Relaxed structures from a DFT study of these cases:
- Cu in place of one Al atom in the top plane of the Al/Ni-terminated NiAl(110) surface
- Cu in place of one Al atom 2.1 Å below the Al/Ni-terminated NiAl(110) surface
- Cu in place of one Al atom 4.2 Å below the Al/Ni-terminated NiAl(110) surface

They can include metastable forms, forms that only their symmetry keeps from distorting, and reference structures, such as a clean host or a free molecule. Many lattices were held, and may come from another functional. Learned potentials proposed many of the starting structures, and made any amorphous part.

A slab (35 Al, 1 Cu and 36 Ni atoms), relaxed in rev-vdW-DF2 with the first 24 atoms held:
72
Lattice="8.6358 0 0 -2.8786 8.1419 0 0 0 23.7" pbc="T T F"
Ni 0 0 5.5
Al 6.237 0.678 5.5
Ni 3.838 1.357 5.5
Al 1.439 2.035 5.5
Ni -0.96 2.714 5.5
Al 5.277 3.392 5.5
Ni 2.879 4.071 5.5
Al 0.48 4.75 5.5
Ni -1.919 5.428 5.5
Al 4.318 6.106 5.5
Ni 1.919 6.785 5.5
Al -0.48 7.463 5.5
Al 4.318 0 7.535
Ni 1.919 0.678 7.535
Al -0.48 1.357 7.535
Ni 5.757 2.035 7.535
Al 3.358 2.714 7.535
Ni 0.959 3.392 7.535
Al -1.439 4.071 7.535
Ni 4.798 4.75 7.535
Al 2.399 5.428 7.535
Ni 0 6.106 7.535
Al -2.399 6.785 7.535
Ni 3.838 7.463 7.535
Al 6.238 0.675 9.569
Ni 3.838 1.357 9.564
Al 1.439 2.039 9.569
Ni 7.674 2.716 9.562
Al 5.276 3.395 9.569
Ni 2.881 4.071 9.563
Al 0.481 4.749 9.569
Ni -1.919 5.428 9.564
Al 4.317 6.107 9.569
Ni 1.917 6.784 9.563
Al -0.478 7.461 9.569
Ni -2.877 8.14 9.562
Al 4.317 0.003 11.599
Ni 1.918 0.678 11.599
Al -0.48 1.357 11.59
Ni 5.758 2.035 11.599
Al 3.359 2.711 11.599
Ni 0.958 3.4 11.618
Al -1.438 4.073 11.595
Ni 4.791 4.756 11.615
Al 2.399 5.428 11.593
Ni 0.006 6.1 11.615
Al 6.236 6.783 11.595
Ni 3.84 7.455 11.618
Al 6.238 0.689 13.631
Ni 3.838 1.357 13.633
Al 1.438 2.025 13.631
Ni -0.957 2.715 13.603
Al 5.285 3.388 13.631
Ni 2.883 4.051 13.593
Ni -1.92 5.428 13.601
Ni 1.914 6.805 13.594
Al -0.488 7.468 13.632
Ni 5.754 8.14 13.603
Al 0.495 4.758 13.674
Al 4.301 6.098 13.674
Ni 1.938 0.685 15.569
Ni 5.739 2.029 15.569
Ni 0.94 3.34 15.561
Ni 4.843 4.721 15.564
Cu 2.399 5.428 15.643
Ni -0.046 6.135 15.564
Ni 3.858 7.516 15.561
Al -0.479 1.357 15.76
Al 3.34 2.766 15.76
Al 7.196 4.065 15.752
Al -2.399 6.791 15.752
Al 1.457 8.09 15.76

A slab (35 Al, 1 Cu and 36 Ni atoms), relaxed in rev-vdW-DF2 with the first 24 atoms held:
72
Lattice="8.6358 0 0 -2.8786 8.1419 0 0 0 23.7" pbc="T T F"
Ni 0 0 5.5
Al 6.237 0.678 5.5
Ni 3.838 1.357 5.5
Al 1.439 2.035 5.5
Ni -0.96 2.714 5.5
Al 5.277 3.392 5.5
Ni 2.879 4.071 5.5
Al 0.48 4.75 5.5
Ni -1.919 5.428 5.5
Al 4.318 6.106 5.5
Ni 1.919 6.785 5.5
Al -0.48 7.463 5.5
Al 4.318 0 7.535
Ni 1.919 0.678 7.535
Al -0.48 1.357 7.535
Ni 5.757 2.035 7.535
Al 3.358 2.714 7.535
Ni 0.959 3.392 7.535
Al -1.439 4.071 7.535
Ni 4.798 4.75 7.535
Al 2.399 5.428 7.535
Ni 0 6.106 7.535
Al -2.399 6.785 7.535
Ni 3.838 7.463 7.535
Ni 0.005 0.004 9.557
Al 6.238 0.673 9.562
Ni 3.836 1.361 9.571
Al 1.443 2.039 9.571
Ni -0.959 2.717 9.57
Al 5.277 3.393 9.562
Ni 2.878 4.068 9.57
Al 0.476 4.746 9.571
Ni -1.917 5.423 9.571
Al 4.317 6.112 9.562
Ni 1.914 6.781 9.557
Al -0.48 7.463 9.569
Ni 1.926 0.69 11.608
Al -0.474 1.354 11.596
Ni 5.766 1.999 11.563
Al 3.392 2.729 11.629
Ni 0.959 3.392 11.609
Al 7.161 4.056 11.629
Ni 4.787 4.786 11.563
Al 2.392 5.431 11.597
Ni -0.008 6.095 11.608
Al -2.395 6.794 11.596
Ni 3.838 7.463 11.609
Al 1.435 8.132 11.596
Al 6.225 0.709 13.623
Ni 3.822 1.332 13.621
Al 1.431 2.034 13.643
Ni -0.939 2.704 13.621
Cu 5.277 3.392 13.576
Ni 2.857 4.08 13.621
Al 0.486 4.751 13.643
Ni -1.904 5.452 13.621
Al 4.328 6.075 13.624
Ni 1.928 6.789 13.618
Al -0.481 7.463 13.643
Ni 5.747 8.138 13.618
Ni 3.837 7.463 15.542
Ni 1.92 0.682 15.574
Ni 5.76 2.021 15.55
Ni 0.959 3.392 15.576
Ni 4.793 4.763 15.551
Ni -0.003 6.103 15.574
Al 3.381 2.723 15.704
Al 7.171 4.062 15.703
Al 4.321 -0.001 15.759
Al 8.151 1.356 15.761
Al 2.4 5.43 15.761
Al 6.231 6.786 15.759

A slab (35 Al, 1 Cu and 36 Ni atoms), relaxed in rev-vdW-DF2 with the first 24 atoms held:
72
Lattice="8.6358 0 0 -2.8786 8.1419 0 0 0 23.7" pbc="T T F"
Ni 0 0 5.5
Al 6.237 0.678 5.5
Ni 3.838 1.357 5.5
Al 1.439 2.035 5.5
Ni -0.96 2.714 5.5
Al 5.277 3.392 5.5
Ni 2.879 4.071 5.5
Al 0.48 4.75 5.5
Ni -1.919 5.428 5.5
Al 4.318 6.106 5.5
Ni 1.919 6.785 5.5
Al -0.48 7.463 5.5
Al 4.318 0 7.535
Ni 1.919 0.678 7.535
Al -0.48 1.357 7.535
Ni 5.757 2.035 7.535
Al 3.358 2.714 7.535
Ni 0.959 3.392 7.535
Al -1.439 4.071 7.535
Ni 4.798 4.75 7.535
Al 2.399 5.428 7.535
Ni 0 6.106 7.535
Al -2.399 6.785 7.535
Ni 3.838 7.463 7.535
Ni 3.847 1.326 9.528
Ni 2.869 4.101 9.528
Ni 0.01 0.011 9.559
Al 6.241 0.676 9.563
Al 1.475 2.051 9.596
Ni -0.96 2.714 9.561
Al 5.241 3.377 9.596
Al 0.475 4.751 9.563
Ni 6.706 5.416 9.559
Al 4.32 6.114 9.562
Ni 1.919 6.785 9.574
Al -0.483 7.456 9.562
Al 4.302 0.04 11.592
Ni 1.897 0.644 11.601
Al 8.154 1.355 11.593
Ni 5.789 2.02 11.601
Cu 3.358 2.714 11.58
Ni 0.926 3.408 11.601
Al -1.438 4.073 11.593
Ni 4.819 4.783 11.602
Al 2.413 5.387 11.593
Ni 0.013 6.111 11.602
Al -2.399 6.785 11.594
Ni 3.823 7.458 11.602
Ni 0.007 0.009 13.614
Al 6.239 0.675 13.638
Ni 3.846 1.33 13.635
Al 1.475 2.051 13.595
Ni -0.96 2.713 13.61
Al 5.241 3.378 13.595
Ni 2.87 4.097 13.635
Al 0.475 4.753 13.638
Ni 6.708 5.419 13.614
Al 4.317 6.114 13.639
Ni 1.918 6.785 13.594
Al -0.481 7.456 13.638
Ni 1.912 0.689 15.549
Ni 5.754 2.047 15.549
Ni 0.96 3.381 15.549
Ni 4.802 4.739 15.549
Ni -0.005 6.104 15.565
Ni 3.84 7.466 15.565
Al 4.316 0 15.741
Al -0.482 1.361 15.747
Al 3.357 2.714 15.746
Al 7.195 4.068 15.746
Al 2.397 5.428 15.74
Al 6.235 6.785 15.751
